Relaxed surfaces of Tl2NbV5O16 (P21/m)

Miller indices refer to the conventional cell with roughly a = 15.8 Å, b = 8.6 Å, c = 5.1 Å, beta = 85.7°. A slab's termination, or an adsorbate's site, needn't be the most stable one. Unless it was free, the lattice is the bulk crystal's, which may come from another functional.

A (100) slab (2 Nb, 32 O, 4 Tl and 10 V atoms), relaxed in r2SCAN with the first 18 atoms held:
48
Lattice="5.1573 0 0 0 8.5891 0 0 0 29.6636" pbc="T T F"
O 3.331 6.442 11.609
V 0.435 0.472 12.314
V 0.435 3.823 12.314
O 2.092 0.839 12.691
O 2.092 3.456 12.691
O 4.917 2.147 12.825
O 5.06 4.808 13.447
O 5.06 8.076 13.447
Tl 3.162 6.442 14.371
Tl 3.172 2.147 15.308
O 5.075 0.491 16.223
O 5.075 3.803 16.223
O 4.912 6.442 16.812
O 2.056 5.188 17.172
O 2.056 7.695 17.172
V 0.37 4.796 17.392
V 0.37 8.087 17.392
O 2.924 2.147 18.029
Tl 2.051 2.147 7.666
O 0.096 0.521 8.306
O 0.096 3.773 8.306
O 0.228 6.442 8.964
O 3.075 5.118 9.088
O 3.075 7.766 9.088
V 4.732 4.772 9.443
V 4.732 8.112 9.443
O 1.85 2.147 10.155
Nb 2.167 6.442 10.318
O 4.227 0.696 10.904
O 4.227 3.599 10.904
O 0.941 4.98 10.863
O 0.941 7.904 10.863
Nb 3.02 2.147 11.452
V 2.933 6.442 18.313
O 4.128 5.077 18.741
O 4.128 7.806 18.741
O 0.72 0.772 18.84
O 0.72 3.522 18.84
V 1.936 2.147 19.271
O 1.931 6.442 19.555
V 4.488 0.507 20.195
V 4.488 3.788 20.195
O 2.802 0.885 20.39
O 2.802 3.409 20.39
O 5.073 2.147 20.746
O 4.932 4.797 21.367
O 4.932 8.086 21.367
Tl 1.654 6.442 22.088

A (001) slab (4 Nb, 64 O, 8 Tl and 20 V atoms), relaxed in r2SCAN with the first 48 atoms held:
96
Lattice="8.5891 0 0 0 15.8231 0 0 0 28.9484" pbc="T T F"
Nb 2.147 0.49 12.329
O 0.894 9.473 12.297
O 3.401 9.473 12.297
O 5.133 13.954 12.347
O 7.751 13.954 12.347
O 2.147 7.09 12.379
V 6.442 7.38 12.387
Tl 6.442 3.429 12.546
Tl 2.147 4.365 12.575
O 6.442 0.664 12.662
O 0.691 15.761 13.539
O 3.604 15.761 13.539
O 5.071 7.78 13.597
O 7.813 7.78 13.597
V 0.502 9.221 13.979
V 3.793 9.221 13.979
V 4.766 14.299 14.012
V 8.117 14.299 14.012
O 2.147 1.849 14.271
O 6.442 5.836 14.343
O 4.808 2.468 14.427
O 8.076 2.468 14.427
O 0.491 5.244 14.495
O 3.803 5.244 14.495
O 4.786 10.38 14.454
O 8.098 10.38 14.454
O 0.513 13.156 14.522
O 3.782 13.156 14.522
O 2.147 9.788 14.605
O 6.442 13.775 14.677
V 0.472 1.326 14.936
V 3.823 1.326 14.936
V 4.796 6.403 14.97
V 8.087 6.403 14.97
O 0.776 7.844 15.352
O 3.518 7.844 15.352
O 4.985 15.686 15.41
O 7.899 15.686 15.41
O 2.147 14.96 16.286
Tl 6.442 11.259 16.373
Tl 2.147 12.195 16.402
O 0.839 1.67 16.601
O 3.456 1.67 16.601
V 2.147 8.244 16.562
O 6.442 8.534 16.57
Nb 6.442 15.134 16.62
O 5.188 6.151 16.651
O 7.695 6.151 16.651
Tl 6.442 3.931 8.191
Tl 2.147 4.04 8.299
O 4.535 2.33 8.978
O 8.349 2.33 8.978
O 2.147 0.953 9.107
O 0.135 5.532 9.099
O 4.16 5.532 9.099
O 6.442 7.122 9.235
V 0.477 1.132 9.829
V 3.818 1.132 9.829
V 4.782 6.802 9.929
V 8.101 6.802 9.929
O 5.008 15.705 10.135
O 7.875 15.705 10.135
O 0.78 7.984 10.155
O 3.514 7.984 10.155
O 2.147 15.046 11.176
O 0.826 1.78 11.378
O 3.468 1.78 11.378
V 2.147 8.365 11.424
O 5.181 6.209 11.485
O 7.703 6.209 11.485
O 6.442 8.651 11.469
Nb 6.442 15.218 11.464
Nb 2.147 0.406 17.485
O 2.147 6.973 17.479
V 6.442 7.259 17.525
O 0.886 9.415 17.463
O 3.409 9.415 17.463
O 5.121 13.844 17.57
O 7.763 13.844 17.57
O 6.442 0.579 17.773
O 5.075 7.64 18.793
O 7.809 7.64 18.793
O 0.714 15.742 18.814
O 3.581 15.742 18.814
V 0.488 8.822 19.019
V 3.807 8.822 19.019
V 4.771 14.492 19.119
V 8.112 14.492 19.119
O 2.147 8.502 19.714
O 4.429 10.093 19.849
O 8.454 10.093 19.849
O 6.442 14.671 19.841
O 0.24 13.294 19.971
O 4.054 13.294 19.971
Tl 6.442 11.584 20.649
Tl 2.147 11.694 20.757
